Relaxed structures: P-4m2 InGaSb2(100) [zincblende (110)] on Pm-3m TlBr(110)

3 cells of InGaSb2(100) on 4 of TlBr(110), with [011] along [001]; the film is strained by +2.7% and +1.0% in the plane and −0.9% along its normal. The learned potential PET-MAD placed the film on the substrate, for up to three pairs of terminations. DFT then relaxed up to 6 Å on each side of the interface, with the rest of the substrate held and the rest of the film rigid, and the same atoms of each slab alone.

The interface (28 Br, 15 Ga, 15 In, 30 Sb and 28 Tl atoms), relaxed in r2SCAN+rVV10:
116
Lattice="7.9045 0 0 0 11.1787 0 0 0 53.76" pbc="T T F"
Br 1.959 2.802 6.808
Br 5.911 2.802 6.808
Tl 3.936 5.584 6.802
Tl 7.888 5.584 6.802
Br 1.959 8.392 6.808
Br 5.911 8.392 6.808
Tl 3.936 11.173 6.802
Tl 7.888 11.173 6.802
Br 1.966 0.004 9.545
Br 5.918 0.004 9.545
Br 1.966 5.594 9.545
Br 5.918 5.594 9.545
Tl 3.947 2.797 9.553
Tl 7.899 2.797 9.553
Tl 3.947 8.387 9.553
Tl 7.899 8.387 9.553
Tl 0 0 12.425
Tl 3.952 0 12.425
Br 1.976 2.795 12.425
Br 5.928 2.795 12.425
Tl 0 5.589 12.425
Tl 3.952 5.589 12.425
Br 1.976 8.384 12.425
Br 5.928 8.384 12.425
Br 1.976 0 15.22
Br 5.928 0 15.22
Tl 0 2.795 15.22
Tl 3.952 2.795 15.22
Br 1.976 5.589 15.22
Br 5.928 5.589 15.22
Tl 0 8.384 15.22
Tl 3.952 8.384 15.22
Tl 0 0 18.015
Tl 3.952 0 18.015
Br 1.976 2.795 18.015
Br 5.928 2.795 18.015
Tl 0 5.589 18.015
Tl 3.952 5.589 18.015
Br 1.976 8.384 18.015
Br 5.928 8.384 18.015
Tl 0.047 2.748 20.797
Tl 3.925 2.924 20.793
Tl 4.009 8.3 20.818
Br 5.856 0.158 20.853
Br 5.97 5.521 20.916
Br 1.96 5.679 20.862
Tl 7.868 8.417 20.87
Br 2.054 11.029 20.884
Br 2.03 2.752 23.331
Br 5.895 8.563 23.401
Tl 3.99 0.059 23.646
Tl 0.058 5.437 23.628
Tl 0.029 0.12 23.683
Tl 4.164 5.638 24.049
Br 6.21 2.749 24.439
Br 1.983 7.929 24.424
Sb 6.029 6.759 26.643
Sb 3.241 3.261 26.752
Sb 0.677 10.673 26.829
In 0.728 7.87 26.978
In 5.917 3.978 27.156
In 3.214 0.538 27.368
Sb 2.358 6.664 28.956
Ga 4.923 7.565 28.95
Sb 5.018 10.325 28.979
Ga 7.497 0.245 29.118
Sb 7.629 2.922 29.08
Ga 2.237 3.954 29.082
In 3.549 0.207 31.203
In 6.155 3.973 31.243
Sb 6.11 6.809 31.231
In 0.927 7.665 31.193
Sb 3.466 3.06 31.265
Sb 0.841 10.502 31.27
Ga 7.483 0.232 33.432
Sb 7.597 2.946 33.437
Ga 2.214 3.958 33.432
Sb 2.328 6.672 33.437
Ga 4.848 7.684 33.432
Sb 4.962 10.398 33.437
In 3.522 0.235 35.64
Sb 3.462 3.074 35.634
In 6.156 3.962 35.64
Sb 6.097 6.8 35.634
In 0.887 7.688 35.64
Sb 0.827 10.527 35.634
Ga 7.483 0.232 37.835
Sb 7.597 2.946 37.841
Ga 2.214 3.958 37.835
Sb 2.328 6.672 37.841
Ga 4.848 7.684 37.835
Sb 4.962 10.398 37.841
In 3.522 0.235 40.044
Sb 3.462 3.074 40.037
In 6.156 3.962 40.044
Sb 6.097 6.8 40.037
In 0.887 7.688 40.044
Sb 0.827 10.527 40.037
Ga 7.483 0.232 42.239
Sb 7.597 2.946 42.244
Ga 2.214 3.958 42.239
Sb 2.328 6.672 42.244
Ga 4.848 7.684 42.239
Sb 4.962 10.398 42.244
Sb 3.514 3.041 44.389
Sb 6.149 6.767 44.389
Sb 0.879 10.493 44.389
In 3.582 0.199 44.542
In 6.216 3.925 44.542
In 0.947 7.652 44.542
Ga 7.125 0.477 46.081
Ga 1.855 4.203 46.081
Ga 4.49 7.93 46.081
Sb 7.49 3.018 46.925
Sb 2.22 6.744 46.925
Sb 4.855 10.47 46.925

The strained slab of P-4m2 InGaSb2(100) [zincblende (110)] alone (15 Ga, 15 In and 30 Sb atoms), relaxed in r2SCAN+rVV10:
60
Lattice="7.9045 0 0 0 11.1787 0 0 0 33.6" pbc="T T F"
Sb 3.291 3.21 6.675
Sb 5.926 6.936 6.676
Sb 0.656 10.662 6.676
In 3.163 0.505 7.392
In 5.798 4.231 7.391
In 0.528 7.958 7.391
Ga 7.524 0.221 9.013
Sb 7.634 2.937 9.038
Ga 2.254 3.948 9.012
Sb 2.365 6.663 9.038
Ga 4.889 7.674 9.013
Sb 4.999 10.389 9.038
In 3.534 0.244 11.243
Sb 3.458 3.091 11.25
In 6.168 3.97 11.243
Sb 6.092 6.817 11.25
In 0.899 7.697 11.244
Sb 0.823 10.543 11.25
Ga 7.485 0.244 13.445
Ga 2.216 3.971 13.445
Ga 4.851 7.697 13.445
Sb 7.599 2.959 13.451
Sb 2.33 6.685 13.451
Sb 4.965 10.411 13.451
Sb 3.464 3.087 15.647
Sb 6.099 6.813 15.647
Sb 0.829 10.539 15.647
In 3.524 0.248 15.653
In 6.158 3.974 15.653
In 0.889 7.701 15.653
Ga 7.485 0.244 17.849
Ga 2.216 3.971 17.849
Ga 4.851 7.697 17.849
Sb 7.599 2.959 17.854
Sb 2.33 6.685 17.854
Sb 4.965 10.411 17.854
In 3.524 0.248 20.057
Sb 3.464 3.087 20.051
In 6.158 3.974 20.057
Sb 6.099 6.813 20.051
In 0.889 7.701 20.057
Sb 0.829 10.539 20.051
Ga 7.485 0.244 22.252
Sb 7.599 2.959 22.258
Ga 2.216 3.971 22.252
Sb 2.33 6.685 22.258
Ga 4.851 7.697 22.252
Sb 4.965 10.411 22.258
Sb 3.516 3.054 24.403
Sb 6.151 6.78 24.403
Sb 0.881 10.506 24.403
In 3.584 0.212 24.555
In 6.219 3.938 24.555
In 0.949 7.665 24.555
Ga 7.127 0.49 26.094
Ga 1.857 4.216 26.094
Ga 4.492 7.942 26.094
Sb 7.492 3.03 26.938
Sb 2.222 6.757 26.938
Sb 4.857 10.483 26.938

The interface (28 Br, 15 Ga, 15 In, 30 Sb and 28 Tl atoms), relaxed in r2SCAN+rVV10:
116
Lattice="7.9045 0 0 0 11.1787 0 0 0 53.76" pbc="T T F"
Br 1.959 2.802 6.792
Br 5.911 2.802 6.792
Tl 3.936 5.584 6.787
Tl 7.888 5.584 6.787
Br 1.959 8.392 6.792
Br 5.911 8.392 6.792
Tl 3.936 11.173 6.787
Tl 7.888 11.173 6.787
Br 1.966 0.004 9.529
Br 5.918 0.004 9.529
Tl 3.947 2.797 9.538
Tl 7.899 2.797 9.538
Br 1.966 5.594 9.529
Br 5.918 5.594 9.529
Tl 3.947 8.387 9.538
Tl 7.899 8.387 9.538
Tl 0 0 12.41
Tl 3.952 0 12.41
Br 1.976 2.795 12.41
Br 5.928 2.795 12.41
Tl 0 5.589 12.41
Tl 3.952 5.589 12.41
Br 1.976 8.384 12.41
Br 5.928 8.384 12.41
Br 1.976 0 15.204
Br 5.928 0 15.204
Tl 0 2.795 15.204
Tl 3.952 2.795 15.204
Br 1.976 5.589 15.204
Br 5.928 5.589 15.204
Tl 0 8.384 15.204
Tl 3.952 8.384 15.204
Tl 0 0 17.999
Tl 3.952 0 17.999
Br 1.976 2.795 17.999
Br 5.928 2.795 17.999
Tl 0 5.589 17.999
Tl 3.952 5.589 17.999
Br 1.976 8.384 17.999
Br 5.928 8.384 17.999
Br 1.945 5.631 20.7
Tl 0.072 2.727 20.799
Tl 3.874 2.811 20.772
Tl 3.946 8.344 20.8
Tl 7.874 8.449 20.845
Br 1.992 11.138 20.815
Br 6.01 5.462 20.924
Br 5.917 0.117 21.008
Br 1.94 2.976 23.426
Tl 3.921 5.631 23.531
Br 5.854 8.37 23.494
Br 1.986 8.154 23.61
Tl 3.896 11.039 23.588
Tl 7.821 5.704 23.684
Tl 0.214 10.935 23.983
Br 6.004 1.951 24.964
Sb 2.338 1.236 26.664
Sb 4.98 5.139 26.735
Sb 7.685 8.833 26.745
Ga 4.774 2.439 27.13
Ga 7.268 6.289 27.507
Ga 2.055 9.944 27.612
In 1.035 2.211 29
In 3.687 5.998 29.098
In 6.356 9.77 29.08
Sb 6.221 1.419 29.151
Sb 0.999 5.073 29.194
Sb 3.694 8.81 29.306
Sb 2.439 1.296 31.308
Sb 5.09 4.983 31.336
Sb 7.729 8.729 31.333
Ga 4.986 2.267 31.362
Ga 7.615 6.003 31.376
Ga 2.339 9.762 31.41
Sb 6.245 1.39 33.554
In 1.035 2.277 33.56
Sb 0.975 5.116 33.554
In 3.67 6.004 33.56
Sb 3.61 8.842 33.554
In 6.305 9.73 33.56
Sb 2.476 1.262 35.761
Ga 4.997 2.274 35.755
Sb 5.111 4.988 35.761
Ga 7.632 6 35.755
Sb 7.746 8.714 35.761
Ga 2.362 9.726 35.755
Sb 6.245 1.39 37.957
In 1.035 2.277 37.963
Sb 0.975 5.116 37.957
In 3.67 6.004 37.963
Sb 3.61 8.842 37.957
In 6.305 9.73 37.963
Sb 2.476 1.262 40.164
Ga 4.997 2.274 40.159
Sb 5.111 4.988 40.164
Ga 7.632 6 40.159
Sb 7.746 8.714 40.164
Ga 2.362 9.726 40.159
Sb 6.245 1.39 42.361
In 1.035 2.277 42.367
Sb 0.975 5.116 42.361
In 3.67 6.004 42.367
Sb 3.61 8.842 42.361
In 6.305 9.73 42.367
Sb 2.51 1.236 44.572
Ga 5.03 2.252 44.609
Sb 5.145 4.963 44.572
Ga 7.665 5.978 44.609
Sb 7.78 8.689 44.572
Ga 2.396 9.704 44.609
In 0.662 2.541 46.209
In 3.296 6.267 46.209
In 5.931 9.993 46.209
Sb 6.081 1.506 46.953
Sb 0.811 5.232 46.953
Sb 3.446 8.958 46.953

The strained slab of P-4m2 InGaSb2(100) [zincblende (110)] alone (15 Ga, 15 In and 30 Sb atoms), relaxed in r2SCAN+rVV10:
60
Lattice="7.9045 0 0 0 11.1787 0 0 0 33.6" pbc="T T F"
Sb 2.34 1.344 6.655
Sb 4.977 5.071 6.656
Sb 7.61 8.798 6.654
Ga 4.608 2.536 7.501
Ga 7.244 6.264 7.501
Ga 1.973 9.988 7.501
In 1.058 2.259 9.031
In 3.694 5.985 9.032
In 6.329 9.712 9.031
Sb 6.265 1.371 9.211
Sb 0.995 5.097 9.212
Sb 3.63 8.824 9.211
Sb 2.439 1.275 11.317
Sb 5.075 5.001 11.317
Sb 7.709 8.727 11.317
Ga 4.972 2.28 11.382
Ga 7.607 6.007 11.382
Ga 2.337 9.733 11.382
Sb 6.238 1.385 13.551
In 1.028 2.272 13.557
Sb 0.968 5.111 13.551
In 3.663 5.998 13.557
Sb 3.603 8.837 13.551
In 6.297 9.725 13.557
Sb 2.469 1.257 15.758
Ga 4.99 2.268 15.752
Sb 5.103 4.983 15.758
Ga 7.624 5.995 15.752
Sb 7.738 8.709 15.758
Ga 2.355 9.721 15.752
Sb 6.238 1.385 17.954
In 1.028 2.272 17.96
Sb 0.968 5.111 17.954
In 3.663 5.998 17.96
Sb 3.603 8.837 17.954
In 6.297 9.725 17.96
Sb 2.469 1.257 20.161
Ga 4.99 2.268 20.156
Sb 5.103 4.983 20.161
Ga 7.624 5.995 20.156
Sb 7.738 8.709 20.161
Ga 2.355 9.721 20.156
Sb 6.238 1.385 22.358
In 1.028 2.272 22.364
Sb 0.968 5.111 22.358
In 3.663 5.998 22.364
Sb 3.603 8.837 22.358
In 6.297 9.725 22.364
Sb 2.503 1.231 24.569
Ga 5.023 2.247 24.607
Sb 5.138 4.957 24.569
Ga 7.658 5.973 24.607
Sb 7.773 8.684 24.569
Ga 2.388 9.699 24.607
In 0.654 2.536 26.206
In 3.289 6.262 26.206
In 5.924 9.988 26.206
Sb 6.073 1.501 26.95
Sb 0.804 5.227 26.95
Sb 3.438 8.953 26.95
